Relaxed structures: PbFI on InSe

In the stack, the two sheets are strained by up to about 3% to share a cell.

The stack (F24I24In30Pb24Se30), relaxed in r2SCAN+rVV10:
132
Lattice="11.9196 0 0 -5.9598 17.5386 0 0 0 29.0899" pbc="T T F"
Se 1.989 1.175 6.999
Se 5.959 1.179 6.998
Se 9.931 1.178 6.999
Se -0.001 4.685 6.999
Se 3.975 4.686 6.998
Se 7.946 4.686 7
Se -1.987 8.193 6.999
Se 1.986 8.194 6.998
Se 5.96 8.195 7
Se -3.973 11.7 6.999
Se -0.001 11.702 6.999
Se 3.974 11.705 6.998
Se -1.986 15.207 6.997
Se 1.986 15.211 6.998
Se 5.96 15.209 6.998
In 1.988 3.5 8.272
In 5.959 3.5 8.276
In 9.932 3.499 8.277
In 0 7.008 8.275
In 3.972 7.009 8.274
In 7.946 7.008 8.277
In -1.987 10.516 8.276
In 1.989 10.518 8.274
In 5.958 10.518 8.278
In -3.973 14.023 8.275
In 0.001 14.025 8.275
In 3.972 14.027 8.276
In -1.983 17.527 8.275
In 1.984 17.532 8.278
In 5.959 17.531 8.274
In 1.986 3.499 11.05
In 5.961 3.497 11.067
In 9.933 3.497 11.068
In -0.003 7.009 11.06
In 3.976 7.012 11.055
In 7.946 7.007 11.069
In -1.985 10.511 11.064
In 1.986 10.523 11.055
In 5.959 10.511 11.067
In -3.975 14.019 11.061
In 0.004 14.023 11.063
In 3.97 14.028 11.064
In -1.981 17.525 11.057
In 1.987 17.533 11.071
In 5.954 17.526 11.061
Se 1.989 1.17 12.312
Se 5.952 1.178 12.348
Se 0.011 4.685 12.331
Se 3.962 4.688 12.32
Se 1.988 8.204 12.318
Se 5.954 8.191 12.348
Se -3.972 11.692 12.342
Se 0.002 11.704 12.341
Se 3.969 11.709 12.338
Se -1.991 15.2 12.334
Se 5.965 15.204 12.339
Se 9.939 1.179 12.353
Se 7.946 4.684 12.355
Se -1.983 8.19 12.351
Se 1.986 15.218 12.35
I 1.796 1.643 15.998
I 7.764 1.633 15.959
I -1.194 4.553 15.975
I 4.794 4.552 15.988
I 1.796 7.463 15.99
I 7.763 7.476 15.958
I -1.185 10.398 15.958
I 4.785 10.392 15.963
I -4.16 13.336 15.96
I 1.8 13.315 15.955
I -1.172 16.257 15.97
I 4.772 16.252 15.962
Pb 4.783 1.632 17.577
Pb 10.736 1.632 17.575
Pb 1.799 4.555 17.58
Pb 7.761 4.554 17.573
Pb -1.183 7.477 17.575
Pb 4.783 7.478 17.577
Pb 1.799 10.403 17.577
Pb 7.76 10.399 17.574
Pb -1.18 13.323 17.575
Pb 4.78 13.325 17.575
Pb -4.161 16.245 17.578
Pb 1.801 16.249 17.574
F 0.309 0.168 19.029
F 3.29 0.168 19.029
F 6.271 0.17 19.028
F 9.249 0.169 19.028
F 0.308 3.094 19.03
F 3.29 3.093 19.031
F 6.271 3.09 19.03
F 9.249 3.091 19.03
F 0.309 6.013 19.029
F 3.291 6.013 19.029
F 6.271 6.016 19.029
F 9.25 6.016 19.028
F -2.671 8.94 19.027
F 0.309 8.941 19.027
F 3.29 8.94 19.027
F 6.271 8.939 19.027
F -2.67 11.862 19.026
F 0.31 11.861 19.026
F 3.289 11.861 19.026
F 6.269 11.862 19.026
F -2.67 14.783 19.025
F 0.31 14.781 19.025
F 3.291 14.782 19.025
F 6.27 14.783 19.025
Pb 1.8 1.633 20.478
Pb 7.76 1.633 20.479
Pb -1.18 4.554 20.479
Pb 4.78 4.554 20.478
Pb 1.8 7.476 20.478
Pb 7.76 7.476 20.48
Pb -1.18 10.4 20.48
Pb 4.78 10.4 20.48
Pb -4.16 13.323 20.48
Pb 1.8 13.325 20.481
Pb -1.18 16.248 20.479
Pb 4.78 16.249 20.48
I 4.78 1.631 22.09
I 10.74 1.631 22.09
I 1.8 4.555 22.09
I 7.76 4.555 22.09
I -1.18 7.479 22.09
I 4.779 7.479 22.09
I 1.8 10.401 22.09
I 7.76 10.401 22.09
I -1.18 13.324 22.09
I 4.78 13.324 22.09
I -4.16 16.247 22.09
I 1.799 16.246 22.09
